Relaxed surfaces of GaAl4Sb5 (R3m)

Miller indices refer to the conventional cell with roughly a = 4.4 Å, c = 53.4 Å. A slab's termination, or an adsorbate's site, needn't be the most stable one. Unless it was free, the lattice is the bulk crystal's, which may come from another functional.

A (0 1 -1 20) slab (20 Al, 5 Ga and 25 Sb atoms), relaxed in r2SCAN with the first 10 atoms held:
50
Lattice="4.3623 0 0 0 30.8445 0 0 0 23.0257" pbc="T T F"
Ga 2.181 3.08 11.51
Sb 0 4.616 11.502
Al 2.181 9.244 11.504
Sb 0 10.788 11.506
Al 2.181 15.417 11.509
Sb 0 16.961 11.512
Al 2.181 21.59 11.516
Sb 0 23.135 11.519
Al 2.181 27.765 11.524
Sb 0 29.305 11.521
Sb 0 4.82 6.899
Sb 0 10.94 6.916
Sb 0 17.154 6.897
Sb 0 23.326 6.903
Sb 0 29.499 6.91
Al 2.181 3.536 7.667
Ga 2.181 9.672 7.688
Al 2.181 15.882 7.677
Al 2.181 22.054 7.683
Al 2.181 28.227 7.689
Ga 0 6.096 9.255
Al 0 12.276 9.252
Sb 2.181 13.833 9.334
Al 0 18.45 9.253
Sb 2.181 20.007 9.344
Al 0 24.622 9.258
Al 0 30.797 9.267
Sb 2.181 1.506 9.35
Sb 2.181 7.643 9.35
Sb 2.181 26.181 9.351
Sb 2.181 1.494 13.664
Sb 2.181 7.657 13.672
Sb 2.181 13.828 13.676
Sb 2.181 20.002 13.683
Sb 2.181 26.179 13.689
Ga 0 30.796 13.745
Al 0 6.1 13.763
Al 0 12.27 13.769
Al 0 18.445 13.775
Al 0 24.622 13.786
Al 2.181 3.531 15.335
Al 2.181 9.699 15.34
Al 2.181 15.871 15.341
Ga 2.181 28.214 15.348
Al 2.181 22.046 15.35
Sb 0 4.802 16.116
Sb 0 10.97 16.122
Sb 0 17.141 16.126
Sb 0 23.313 16.135
Sb 0 29.501 16.094

A (11-20) slab (20 Al, 5 Ga and 25 Sb atoms), relaxed in r2SCAN:
50
Lattice="7.5557 0 0 2.5186 17.8061 0 0 0 23.0046" pbc="T T F"
Sb 4.967 0.822 6.914
Sb 2.457 4.398 6.883
Sb 7.493 7.966 6.882
Sb 4.975 11.534 6.885
Sb 2.46 15.109 6.885
Al 4.753 3.351 7.67
Al 2.231 6.913 7.667
Al 7.269 10.48 7.667
Al 4.753 14.05 7.672
Ga 9.798 17.612 7.668
Al 1.398 3.648 9.238
Al 6.432 7.217 9.237
Al 3.911 10.78 9.235
Al 8.951 14.351 9.237
Ga 3.895 0.093 9.265
Sb 1.375 0.968 9.346
Sb 6.424 4.536 9.327
Sb 3.901 8.098 9.327
Sb 8.938 11.667 9.326
Sb 6.421 15.23 9.332
Ga 0.084 0.058 11.502
Sb 5.116 0.943 11.502
Al 5.141 3.631 11.502
Sb 2.599 4.501 11.502
Al 2.619 7.192 11.502
Sb 7.634 8.069 11.502
Al 7.656 10.758 11.502
Sb 5.112 11.629 11.502
Al 5.139 14.319 11.502
Sb 2.598 15.192 11.502
Ga 3.895 0.093 13.74
Sb 1.375 0.968 13.658
Sb 6.424 4.536 13.677
Sb 3.901 8.098 13.678
Sb 8.938 11.667 13.678
Sb 6.421 15.23 13.672
Al 1.398 3.648 13.767
Al 6.432 7.217 13.768
Al 3.911 10.78 13.769
Al 8.951 14.351 13.768
Al 4.753 3.351 15.335
Al 2.231 6.913 15.337
Al 7.269 10.48 15.337
Al 4.753 14.05 15.333
Ga 9.798 17.612 15.336
Sb 4.967 0.822 16.091
Sb 2.457 4.398 16.122
Sb 7.493 7.966 16.122
Sb 4.975 11.534 16.12
Sb 2.46 15.109 16.12

A (11-23) slab (20 Al, 5 Ga and 25 Sb atoms), relaxed in r2SCAN with the first 20 atoms held:
50
Lattice="7.5557 0 0 -1.2593 17.9392 0 0 0 24.9978" pbc="T T F"
Al 0 10.078 10.498
Sb 5.037 10.966 10.606
Al 5.037 13.623 10.932
Sb 2.519 14.503 11.04
Ga 2.519 17.14 11.363
Sb 1.259 0.076 11.47
Al 1.259 2.729 11.795
Sb 6.296 3.615 11.904
Al 6.296 6.271 12.229
Sb 3.778 7.158 12.337
Al 3.778 9.813 12.663
Sb 1.259 10.701 12.771
Al 1.259 13.358 13.097
Sb 6.296 14.238 13.205
Ga 6.296 16.875 13.528
Sb 3.778 17.75 13.635
Al 5.037 2.464 13.96
Sb 2.519 3.35 14.069
Al 2.519 6.006 14.394
Sb 0 6.893 14.502
Sb 2.264 0.428 7.437
Sb 6.292 3.851 7.368
Sb 3.701 7.494 7.727
Al 1.075 2.764 8.108
Sb 1.103 11.016 8.218
Al 5.998 6.298 8.385
Sb 6.13 14.578 8.627
Al 3.426 9.894 8.811
Sb 4.755 0.28 9.111
Ga -0.727 17.085 9.085
Al 0.88 13.439 9.242
Al 5.072 2.901 9.596
Sb 2.624 3.963 9.84
Al 2.574 6.608 9.998
Sb 0.027 7.416 10.185
Al 0.042 9.554 14.904
Sb 5.06 10.417 14.925
Al 5.053 13.052 15.313
Sb 2.517 13.932 15.375
Al 0.802 2.091 15.623
Ga 2.889 16.53 15.814
Sb 0.072 17.444 15.929
Al 5.846 5.544 15.991
Al 3.341 9.103 16.436
Sb 6.02 2.94 16.453
Ga 5.402 16.137 16.838
Sb 3.54 6.494 16.853
Al 0.763 12.673 16.895
Sb 1.043 10.064 17.349
Sb 6.002 13.658 17.736

A (10-11) slab (24 Al, 6 Ga and 30 Sb atoms), relaxed in r2SCAN with the first 20 atoms held:
60
Lattice="8.7246 0 0 -2.1812 17.8506 0 0 0 25.0199" pbc="T T F"
Ga 2.181 0.263 10.908
Ga 6.543 0.263 10.908
Sb 0 15.463 11.096
Sb 4.362 15.463 11.096
Al 0 7.457 11.662
Al 4.362 7.457 11.662
Sb 0 4.788 11.851
Sb 4.362 4.788 11.851
Al 2.181 14.668 12.415
Al 6.543 14.668 12.415
Sb 2.181 11.997 12.603
Sb 6.543 11.997 12.603
Al 2.181 3.986 13.17
Al 6.543 3.986 13.17
Sb 2.181 1.32 13.359
Sb 6.543 1.32 13.359
Al 0 11.194 13.923
Al 4.362 11.194 13.923
Sb 0 8.526 14.111
Sb 4.362 8.526 14.111
Sb 2.196 14.953 7.145
Sb 6.521 14.963 7.15
Sb 2.145 4.308 7.796
Sb 6.582 4.3 7.813
Ga -1.262 17.205 7.907
Ga 1.242 17.192 7.891
Al -0.004 14.205 8.526
Sb 4.36 11.655 8.628
Al 4.359 14.329 8.598
Al 3.071 6.549 8.677
Al 5.659 6.543 8.685
Sb -0.003 11.554 8.663
Al 4.355 3.764 9.243
Al 0.01 3.816 9.307
Sb -0.009 1.127 9.665
Sb 4.372 1.102 9.66
Al 2.206 11.044 10.005
Al 6.514 11.048 10.008
Sb 2.164 8.338 10.413
Sb 6.56 8.34 10.418
Ga 0.038 0.788 14.794
Ga 4.324 0.785 14.795
Sb 2.25 15.877 14.915
Sb 6.468 15.88 14.913
Al 6.597 7.774 15.517
Al 2.136 7.935 15.516
Sb 2.187 5.259 15.597
Sb 6.546 4.999 15.725
Al -0.005 14.86 15.675
Al 4.36 14.643 15.852
Al 0.135 3.875 16.446
Al 4.236 3.871 16.44
Sb -0.005 12.382 16.449
Sb 4.358 12.073 16.568
Al 6.678 10.943 17.203
Al 2.037 10.962 17.229
Sb 0.715 1.488 17.336
Sb 3.65 1.487 17.336
Sb 1.46 8.596 18.105
Sb 7.252 8.575 18.08
